Relaxed crystal structures

LiNiRuO4 (P2/c), relaxed in r2SCAN+U:
{"group": "P2/c", "cell": {"a": 5.16, "b": 5.893, "c": 5.18, "beta": 110.37}, "sites": [["Ru", "2e", 0, 0.1313, 0.25], ["Ni", "2e", 0, 0.6239, 0.25], ["Li", "2f", 0.5, 0.3648, 0.25], ["O", "4g", 0.2097, 0.1222, 0.9978], ["O", "4g", 0.2231, 0.634, 0.9769]]}

NaNiOsO4 (P2/c), relaxed in r2SCAN+U:
{"group": "P2/c", "cell": {"a": 5.791, "b": 6, "c": 5.261, "beta": 109.77}, "sites": [["Os", "2e", 0, 0.1325, 0.25], ["Ni", "2e", 0, 0.6217, 0.25], ["Na", "2f", 0.5, 0.3554, 0.25], ["O", "4g", 0.1833, 0.1191, 0.9918], ["O", "4g", 0.1954, 0.6359, 0.976]]}

KNiRuO4 (P-1), relaxed in r2SCAN+U:
{"group": "P-1", "cell": {"a": 6.471, "b": 6.046, "c": 5.166, "alpha": 90, "beta": 97.17, "gamma": 77.52}, "sites": [["Ru", "2i", -0.0011, 0.1349, 0.2511], ["Ni", "2i", 0.0056, 0.6214, 0.2501], ["K", "2i", 0.4962, 0.2528, 0.8006], ["O", "2i", 0.1644, 0.0772, 0.9495], ["O", "2i", 0.1644, 0.8491, 0.448], ["O", "2i", 0.1661, 0.5987, 0.934], ["O", "2i", 0.1605, 0.3245, 0.4358]]}
